Relaxed point defects in Al2Te3 (P21/c)

Each is one defect in a periodic cell, named by the atoms that it adds and removes. Nearby atoms may have rearranged, and its site needn't be the most stable one. Unless it was free, the lattice is the bulk crystal's, which may come from another functional.

Sb in place of one Te atom (Al32SbTe47, charge +1), loosely relaxed in r2SCAN+rVV10:
80
Lattice="14.411 0 0.0111 7.2055 -12.8946 0.0056 -7.1766 0 -14.3167" pbc="T T T"
Te -4.217 -3.082 -12.837
Te 2.974 -3.115 -12.777
Te -0.662 -1.191 -12.789
Te 6.562 -1.167 -12.713
Te 3.046 -7.462 -12.497
Te 10.23 -7.429 -12.497
Te 6.685 -9.777 -12.412
Te -0.558 -9.742 -12.441
Te 6.711 -5.457 -12.424
Te -0.476 -5.441 -12.429
Te 3.113 -11.753 -12.335
Te 10.312 -11.802 -12.195
Al 4.145 -5.262 -11.753
Al 11.356 -5.224 -11.783
Al 14.956 -11.929 -11.66
Al 7.697 -12.002 -11.628
Al 7.841 -3.203 -11.565
Al 0.59 -3.173 -11.538
Al 4.222 -1.197 -11.491
Al -3.011 -1.14 -11.484
Al 10.244 -7.562 -9.952
Al 6.603 -9.613 -9.863
Al 13.849 -9.595 -9.884
Al 3.036 -7.59 -9.944
Al -0.481 -5.508 -9.752
Al 3.119 -11.66 -9.659
Al 6.712 -5.529 -9.745
Al 10.222 -11.569 -9.536
Te 4.145 -5.318 -9.074
Te 11.358 -5.297 -9.106
Te 14.951 -11.848 -8.992
Te 0.595 -3.292 -8.985
Te 7.778 -3.3 -9.017
Te 7.667 -11.886 -8.948
Te -2.999 -0.976 -8.933
Te 4.105 -0.949 -8.86
Te 0.69 -7.608 -8.659
Te 7.896 -7.631 -8.659
Te 4.252 -9.521 -8.596
Te 11.502 -9.473 -8.605
Al 4.332 -0.951 -6.134
Te 6.547 -5.307 -5.658
Te 10.284 -3.36 -5.715
Te 10.231 -11.68 -5.631
Te 13.86 -5.195 -5.55
Te 6.921 -0.912 -5.554
Te 17.517 -11.859 -5.361
Te 6.651 -9.595 -5.269
Te 13.954 -9.494 -5.298
Te 10.332 -7.549 -5.24
Te -0.489 -0.981 -5.209
Te 3.145 -7.377 -5.084
Sb 3.229 -2.902 -4.679
Al 7.866 -3.268 -4.62
Al 11.335 -1.197 -4.613
Al 7.77 -7.394 -4.544
Al 14.981 -7.305 -4.428
Al 11.447 -5.308 -4.32
Al 0.547 -3.199 -4.216
Al 4.41 -5.25 -4.058
Al 10.148 -11.863 -3.077
Al 6.578 -0.993 -2.92
Al 17.357 -11.788 -2.813
Al 13.821 -9.737 -2.765
Al 6.579 -9.737 -2.722
Al 10.302 -7.769 -2.571
Al -0.611 -0.933 -2.523
Al 3.105 -7.699 -2.42
Te 3.937 -1.362 -2.334
Te 7.703 -3.135 -2.072
Te 7.754 -7.498 -1.869
Te 11.224 -1.156 -1.937
Te 14.933 -7.515 -1.766
Te 11.402 -5.578 -1.776
Te 14.731 -3.182 -1.668
Te 14.941 -11.844 -1.627
Te 7.915 -11.744 -1.579
Te 11.415 -9.991 -1.625
Te 4.325 -5.612 -1.533
Te 18.621 -9.895 -1.443

Sb in place of one Te atom (Al64SbTe95, charge -1), relaxed in r2SCAN+rVV10:
160
Lattice="-0.0289 12.8946 14.3111 0.0289 12.8946 -14.3111 -14.411 12.8946 -0.0111" pbc="T T T"
Te -11.429 22.675 -12.844
Te -7.714 20.324 -12.467
Al -10.283 20.539 -11.788
Al -13.889 26.691 -11.674
Al -4.158 18.173 -9.957
Al -7.769 16.134 -9.867
Al -0.559 16.131 -9.861
Al -7.691 20.243 -9.787
Al -4.088 14.089 -9.678
Al -11.298 26.978 -9.634
Te -10.259 20.447 -9.112
Te -13.811 22.459 -9.06
Te -6.606 22.455 -9.053
Te -2.98 11.882 -8.957
Te -13.873 26.762 -8.998
Te -10.191 24.763 -8.941
Te -6.512 18.147 -8.673
Te -2.936 16.224 -8.627
Te -4.238 9.564 -5.676
Te -11.418 22.445 -5.666
Te -4.231 22.448 -5.672
Te -0.655 7.664 -5.624
Te -7.866 20.527 -5.632
Te -0.654 20.534 -5.629
Sb -11.496 26.879 -5.55
Te -4.186 13.898 -5.354
Te -7.719 11.916 -5.31
Te -0.469 11.958 -5.3
Te -7.765 16.219 -5.254
Te -7.736 24.783 -5.327
Te -0.601 16.252 -5.229
Te -11.328 18.226 -5.186
Te -4.122 18.236 -5.194
Te -11.323 31.123 -5.194
Al -10.379 24.733 -4.701
Al -3.036 11.695 -4.643
Al -6.691 18.442 -4.526
Al -13.895 18.459 -4.525
Al -13.776 22.579 -4.454
Al -13.888 31.334 -4.514
Al -6.619 22.561 -4.447
Al -3.007 7.623 -4.348
Al -10.225 20.513 -4.347
Al -3.01 20.505 -4.348
Al -11.379 26.977 -3.001
Al -11.372 14.057 -2.807
Al -4.15 14.059 -2.805
Al -4.186 26.958 -2.809
Al -0.585 3.211 -2.705
Al -7.78 16.098 -2.707
Al -0.565 16.095 -2.679
Al -7.759 24.868 -2.664
Al -7.821 28.985 -2.704
Al -7.692 11.993 -2.632
Al -0.458 12.035 -2.621
Al -11.305 18.139 -2.518
Al -4.099 18.14 -2.52
Al -11.286 31.023 -2.51
Te -10.263 11.786 -1.963
Te -3.038 11.8 -1.962
Te -10.296 24.721 -1.985
Te -3.074 24.686 -1.957
Te -6.612 9.78 -1.898
Te -13.847 22.679 -1.904
Te -6.621 22.674 -1.898
Te -13.826 35.572 -1.904
Te -2.994 7.451 -1.795
Te -13.875 18.357 -1.843
Te -6.669 18.359 -1.846
Te -10.203 20.34 -1.792
Te -2.993 20.348 -1.797
Te -13.861 31.264 -1.844
Te -10.206 33.258 -1.804
Te -13.73 14.091 -1.529
Te -6.512 14.087 -1.524
Te -10.154 15.999 -1.468
Te -2.955 16.015 -1.46
Te -13.7 27.006 -1.511
Te -6.537 26.965 -1.549
Te -10.175 28.883 -1.473
Te -4.251 9.777 1.47
Te -7.889 11.701 1.526
Te -0.681 11.698 1.522
Te -11.46 22.674 1.456
Te -4.254 22.668 1.469
Te -7.889 24.592 1.513
Te -0.682 24.595 1.522
Te -4.207 5.437 1.803
Te -0.531 7.426 1.85
Te -11.416 18.338 1.792
Te -4.205 18.332 1.808
Te -7.743 20.325 1.847
Te -11.412 31.224 1.799
Te -0.586 3.117 1.901
Te -7.788 16.009 1.897
Te -0.584 16.014 1.905
Te -0.532 20.321 1.853
Te -7.797 28.901 1.898
Te -11.347 14.001 1.984
Te -4.141 13.997 1.964
Te -11.344 26.894 1.952
Te -4.144 26.891 1.957
Al -3.1 7.644 2.526
Al -10.313 20.544 2.522
Al -3.1 20.54 2.531
Al -6.709 13.796 2.639
Al -13.913 26.691 2.618
Al -6.714 26.687 2.629
Al -6.624 9.688 2.711
Al -13.827 22.584 2.702
Al -6.627 22.586 2.709
Al -13.83 35.479 2.704
Al -10.244 11.726 2.821
Al -3.033 11.726 2.807
Al -10.243 24.62 2.795
Al -3.038 24.619 2.803
Al -11.381 18.165 4.344
Al -11.393 31.071 4.349
Al -7.807 16.137 4.447
Al -4.188 18.175 4.359
Al -0.507 7.34 4.528
Al -0.594 16.138 4.452
Al -7.716 20.241 4.526
Al -0.508 20.245 4.532
Al -4.124 14.089 4.64
Al -11.325 26.983 4.624
Te -3.076 7.546 5.202
Te -10.284 20.442 5.197
Te -3.077 20.443 5.207
Te -6.691 13.874 5.316
Te -13.845 22.454 5.251
Te -6.631 22.455 5.257
Te -10.222 24.775 5.349
Te -13.894 26.769 5.301
Te -6.685 26.767 5.311
Te -3.011 11.882 5.359
Te -13.738 18.142 5.632
Te -6.54 18.146 5.642
Te -13.746 31.043 5.638
Te -10.167 16.232 5.696
Te -2.967 16.225 5.69
Te -10.173 29.118 5.68
Te -11.472 22.46 8.624
Te -7.9 20.536 8.681
Te -0.55 11.917 9.01
Te -4.193 13.921 8.951
Te -11.428 26.796 8.953
Te -7.827 16.225 9.055
Te -0.601 16.245 9.06
Te -4.148 18.251 9.112
Al -3.124 11.699 9.678
Al -10.315 24.59 9.673
Al -6.725 18.426 9.784
Al -6.633 22.545 9.865
Al -13.845 22.55 9.858
Al -10.261 20.501 9.958
Al -0.535 11.995 11.687
Al -4.139 18.146 11.785
Te -6.702 18.351 12.462
Te -2.986 16.009 12.837

Sb in place of one Te atom (Al64SbTe95, atomic moments summing to 0.4 μB), relaxed in r2SCAN+rVV10:
160
Lattice="-0.0289 12.8946 14.3111 0.0289 12.8946 -14.3111 -14.411 12.8946 -0.0111" pbc="T T T"
Te -11.429 22.672 -12.855
Te -7.713 20.319 -12.471
Al -10.281 20.541 -11.792
Al -13.884 26.687 -11.695
Al -4.155 18.172 -9.958
Al -7.768 16.132 -9.864
Al -0.562 16.133 -9.864
Al -7.687 20.242 -9.792
Al -4.087 14.089 -9.68
Al -11.292 26.979 -9.681
Te -10.256 20.446 -9.117
Te -13.813 22.457 -9.068
Te -6.606 22.458 -9.064
Te -2.977 11.882 -8.959
Te -10.188 24.769 -8.965
Te -13.863 26.762 -9.016
Te -6.511 18.147 -8.676
Te -2.934 16.222 -8.626
Te -4.211 9.609 -5.683
Te -7.878 20.564 -5.653
Te -11.451 22.478 -5.685
Te -4.253 22.494 -5.694
Te -0.67 7.665 -5.634
Te -0.672 20.558 -5.646
Sb -11.451 26.972 -5.475
Te -4.185 13.94 -5.358
Te -7.722 11.943 -5.317
Te -0.458 11.955 -5.29
Te -7.773 16.251 -5.263
Te -7.767 24.862 -5.325
Te -0.546 16.24 -5.245
Te -11.332 18.264 -5.208
Te -4.126 18.271 -5.209
Te -11.321 31.17 -5.197
Al -10.368 24.681 -4.667
Al -3.054 11.75 -4.633
Al -13.899 18.466 -4.53
Al -6.697 18.472 -4.534
Al -6.641 22.598 -4.471
Al -13.894 31.367 -4.535
Al -3.023 7.639 -4.351
Al -10.227 20.538 -4.359
Al -3.032 20.546 -4.36
Al -13.806 22.558 -4.44
Al -11.373 14.088 -2.813
Al -4.161 14.095 -2.805
Al -11.355 27.049 -2.84
Al -4.178 26.98 -2.801
Al -0.582 3.229 -2.703
Al -7.784 16.128 -2.716
Al -0.571 16.13 -2.692
Al -7.79 29.025 -2.671
Al -7.697 12.017 -2.638
Al -0.468 12.026 -2.602
Al -7.739 24.923 -2.65
Al -11.306 18.17 -2.533
Al -4.102 18.177 -2.533
Al -11.296 31.088 -2.519
Te -10.266 11.816 -1.967
Te -3.044 11.826 -1.961
Te -3.073 24.705 -1.959
Te -10.292 24.751 -1.965
Te -6.603 9.807 -1.905
Te -13.874 18.383 -1.851
Te -6.67 18.391 -1.855
Te -13.832 22.686 -1.891
Te -6.641 22.712 -1.924
Te -13.873 31.296 -1.858
Te -13.827 35.589 -1.918
Te -2.989 7.476 -1.801
Te -10.206 20.379 -1.809
Te -3.001 20.387 -1.81
Te -13.729 14.108 -1.531
Te -6.518 14.115 -1.528
Te -10.155 16.037 -1.477
Te -2.952 16.048 -1.468
Te -13.709 27.023 -1.516
Te -6.53 26.999 -1.516
Te -10.153 28.969 -1.43
Te -4.249 9.775 1.466
Te -7.883 11.698 1.51
Te -0.679 11.7 1.52
Te -11.455 22.673 1.457
Te -4.254 22.669 1.464
Te -7.886 24.592 1.514
Te -0.682 24.591 1.516
Te -4.201 5.431 1.802
Te -0.531 7.424 1.847
Te -11.416 18.335 1.788
Te -4.205 18.328 1.803
Te -7.74 20.319 1.842
Te -0.534 20.319 1.847
Te -11.42 31.231 1.798
Te -0.584 3.116 1.9
Te -7.786 16.009 1.883
Te -0.584 16.013 1.903
Te -11.344 26.893 1.949
Te -7.787 28.905 1.9
Te -11.344 13.997 1.952
Te -4.136 13.997 1.952
Te -4.139 26.892 1.956
Al -3.1 7.641 2.524
Al -10.308 20.54 2.516
Al -3.102 20.538 2.523
Al -6.705 13.795 2.621
Al -13.912 26.692 2.621
Al -6.708 26.687 2.628
Al -6.623 9.685 2.699
Al -13.827 22.581 2.696
Al -6.625 22.581 2.704
Al -13.829 35.475 2.696
Al -10.239 11.724 2.794
Al -3.034 11.725 2.802
Al -10.241 24.62 2.795
Al -3.037 24.618 2.8
Al -11.391 18.177 4.338
Al -11.392 31.07 4.349
Al -7.792 16.136 4.43
Al -4.184 18.173 4.353
Al -0.51 7.343 4.525
Al -0.592 16.136 4.451
Al -7.716 20.24 4.52
Al -0.511 20.241 4.525
Al -4.114 14.09 4.629
Al -11.323 26.982 4.624
Te -3.079 7.548 5.2
Te -10.285 20.444 5.192
Te -3.08 20.445 5.2
Te -13.841 22.454 5.244
Te -6.683 13.873 5.3
Te -6.633 22.455 5.253
Te -10.218 24.773 5.347
Te -13.892 26.766 5.299
Te -6.683 26.763 5.307
Te -3.007 11.883 5.353
Te -13.74 18.144 5.63
Te -6.539 18.144 5.636
Te -13.746 31.043 5.635
Te -10.164 16.229 5.663
Te -2.966 16.223 5.686
Te -10.173 29.118 5.677
Te -11.476 22.493 8.61
Te -7.891 20.567 8.668
Te -11.43 26.827 8.947
Te -0.559 11.942 9
Te -4.232 13.937 8.959
Te -7.829 16.226 9.084
Te -0.606 16.255 9.06
Te -4.173 18.261 9.114
Al -3.128 11.727 9.677
Al -10.321 24.622 9.669
Al -6.744 18.462 9.793
Al -13.852 22.574 9.846
Al -10.251 20.555 9.949
Al -6.623 22.582 9.858
Al -0.533 12.015 11.679
Al -4.13 18.167 11.791
Te -6.696 18.397 12.469
Te -10.223 20.41 12.498
Te -2.983 16.032 12.846
